Relaxed surfaces of Gd3SiON3H2 (Cmc21)

Miller indices refer to the conventional cell with roughly a = 9.0 Å, b = 11.4 Å, c = 5.4 Å. A slab's termination, or an adsorbate's site, needn't be the most stable one. Unless it was free, the lattice is the bulk crystal's, which may come from another functional.

A (110) slab (12 Gd, 8 H, 12 N, 4 O and 4 Si atoms, net moment 28 μB), relaxed in r2SCAN:
40
Lattice="5.2324 0 0 0 7.2822 0 0 0 28.4417" pbc="T T F"
N 3.83 1.407 7.741
Gd 2.71 6.835 8.02
H 3.755 4.802 8.166
H 1.242 4.924 8.309
Gd 2.537 2.994 8.746
O 1.169 1.004 9.067
Si 4.711 1.168 9.217
N 3.978 6.976 9.836
Gd 5.078 4.939 10.108
N 4.201 2.437 10.277
N 1.605 3.324 11.085
Gd 2.386 0.848 11.173
N 1.381 6.088 11.506
Si 2.132 4.615 12.082
O 3.823 4.801 12.201
Gd 5.018 2.828 12.717
H 3.741 0.756 13.024
H 1.123 0.991 13.242
Gd 0.064 6.203 13.354
N 1.368 4.397 13.635
N 3.984 2.885 14.807
Gd 2.68 1.08 15.088
H 3.74 6.291 15.199
H 1.125 6.526 15.418
Gd 2.402 4.454 15.725
O 1.207 2.481 16.24
Si 4.748 2.667 16.36
N 3.997 1.194 16.936
Gd 5.002 6.434 17.269
N 4.221 3.958 17.357
N 1.585 4.845 18.164
Gd 2.462 2.343 18.333
N 1.362 0.306 18.605
Si 2.095 6.114 19.225
O 3.785 6.278 19.375
Gd 5.154 4.288 19.696
H 3.858 2.358 20.133
H 1.139 2.48 20.275
Gd 0.094 0.448 20.421
N 1.214 5.876 20.7
